Relaxed structures: P63/mmc BN(0001) on Fm-3m GeTe(100)

14 cells of BN(0001) on 4 of GeTe(100), with [1-100] along [011]; the film is strained by −3.0% and −4.0% in the plane and −1.9% along its normal. The learned potential PET-MAD placed the film on the substrate, for up to three pairs of terminations. DFT then relaxed up to 6 Å on each side of the interface, with the rest of the substrate held and the rest of the film rigid, and the same atoms of each slab alone.

The strained slab of P63/mmc BN(0001) alone (84 B and 84 N atoms), relaxed in r2SCAN+rVV10:
168
Lattice="4.2036 0 0 0 16.8142 0 0 0 32" pbc="T T F"
N 3.735 2.531 6.85
B 0.942 2.535 6.894
N 1.633 3.788 6.877
B 3.043 3.781 6.92
N 1.633 1.295 7.068
B 3.044 1.304 7.099
N 3.734 5.014 7.144
B 0.942 5.004 7.172
B 0.943 0.112 7.477
N 3.735 0.104 7.462
N 1.632 6.192 7.569
B 3.044 6.186 7.582
N 1.633 15.763 7.941
B 3.045 15.765 7.946
B 0.942 7.342 8.062
N 3.734 7.343 8.062
B 0.944 14.606 8.417
N 3.735 14.609 8.428
N 1.633 8.501 8.539
B 3.044 8.505 8.525
N 1.634 13.424 8.834
B 3.045 13.417 8.809
B 0.943 9.704 8.886
N 3.735 9.697 8.913
B 0.944 12.19 9.045
N 1.633 10.937 9.107
B 3.044 10.94 9.073
N 3.736 12.193 9.078
N 3.08 2.483 10.336
B 1.67 2.489 10.386
N 0.978 3.739 10.353
B 3.772 3.732 10.401
N 0.978 1.259 10.602
B 3.771 1.267 10.631
N 3.08 4.957 10.647
B 1.669 4.949 10.672
N 3.079 0.091 11.048
B 1.668 0.093 11.055
N 0.977 6.119 11.104
B 3.77 6.117 11.109
N 0.977 15.762 11.547
B 3.769 15.755 11.535
B 1.668 7.269 11.591
N 3.079 7.263 11.604
N 0.976 8.435 12.034
B 3.769 8.444 12.009
B 1.667 14.582 11.958
N 3.077 14.591 11.981
B 1.667 9.656 12.297
N 3.077 9.651 12.323
N 0.975 13.379 12.286
B 3.768 13.374 12.262
B 3.769 10.893 12.433
B 1.667 12.138 12.42
N 3.076 12.14 12.439
N 0.974 10.892 12.452
N 1.65 0.072 15.465
B 3.047 0.072 15.466
B 0.945 1.273 15.466
N 3.752 1.273 15.465
N 1.65 2.474 15.465
B 3.047 2.474 15.466
B 0.945 3.675 15.466
N 3.752 3.675 15.465
N 1.65 4.876 15.465
B 3.047 4.876 15.466
B 0.945 6.077 15.466
N 3.752 6.077 15.465
N 1.65 7.278 15.465
B 3.047 7.278 15.466
B 0.945 8.479 15.466
N 3.752 8.479 15.465
N 1.65 9.68 15.465
B 3.047 9.681 15.466
B 0.945 10.882 15.466
N 3.752 10.881 15.465
N 1.65 12.082 15.465
B 3.047 12.082 15.466
B 0.945 13.284 15.466
N 3.752 13.283 15.465
N 1.65 14.484 15.465
B 3.047 14.485 15.466
B 0.945 15.685 15.466
N 3.752 15.685 15.465
B 1.647 0.074 18.638
N 3.045 0.074 18.637
N 0.943 1.275 18.637
B 3.749 1.275 18.638
B 1.647 2.476 18.638
N 3.045 2.476 18.637
N 0.943 3.677 18.637
B 3.749 3.677 18.638
B 1.647 4.878 18.638
N 3.045 4.878 18.637
N 0.943 6.079 18.637
B 3.749 6.079 18.638
B 1.647 7.28 18.638
N 3.045 7.28 18.637
N 0.943 8.481 18.637
B 3.749 8.481 18.638
B 1.647 9.682 18.638
N 3.045 9.682 18.637
N 0.943 10.883 18.637
B 3.749 10.883 18.638
B 1.647 12.084 18.638
N 3.045 12.084 18.637
N 0.943 13.285 18.637
B 3.749 13.285 18.638
B 1.647 14.486 18.638
N 3.045 14.486 18.637
N 0.943 15.687 18.637
B 3.749 15.687 18.638
N 1.65 0.043 21.889
B 3.047 0.043 21.888
B 0.945 1.244 21.888
N 3.752 1.244 21.889
N 1.65 2.445 21.889
B 3.047 2.445 21.888
B 0.945 3.646 21.888
N 3.752 3.646 21.889
N 1.65 4.847 21.889
B 3.047 4.847 21.888
B 0.945 6.048 21.888
N 3.752 6.048 21.889
N 1.65 7.249 21.889
B 3.047 7.249 21.888
B 0.945 8.45 21.888
N 3.752 8.45 21.889
N 1.65 9.651 21.889
B 3.047 9.651 21.888
B 0.945 10.852 21.888
N 3.752 10.852 21.889
N 1.65 12.053 21.889
B 3.047 12.053 21.888
B 0.945 13.254 21.888
N 3.752 13.254 21.889
N 1.65 14.455 21.889
B 3.047 14.455 21.888
B 0.945 15.656 21.888
N 3.752 15.656 21.889
B 1.646 0.071 25.168
N 3.043 0.071 25.163
N 0.942 1.272 25.163
B 3.748 1.272 25.168
B 1.646 2.473 25.168
N 3.043 2.473 25.163
N 0.942 3.674 25.163
B 3.748 3.674 25.168
B 1.646 4.875 25.168
N 3.043 4.875 25.163
N 0.942 6.076 25.163
B 3.748 6.076 25.168
B 1.646 7.277 25.168
N 3.043 7.277 25.163
N 0.942 8.478 25.163
B 3.748 8.478 25.168
B 1.646 9.679 25.168
N 3.043 9.679 25.163
N 0.942 10.88 25.163
B 3.748 10.88 25.168
B 1.646 12.081 25.168
N 3.043 12.081 25.163
N 0.942 13.282 25.163
B 3.748 13.282 25.168
B 1.646 14.483 25.168
N 3.043 14.483 25.163
N 0.942 15.684 25.163
B 3.748 15.684 25.168
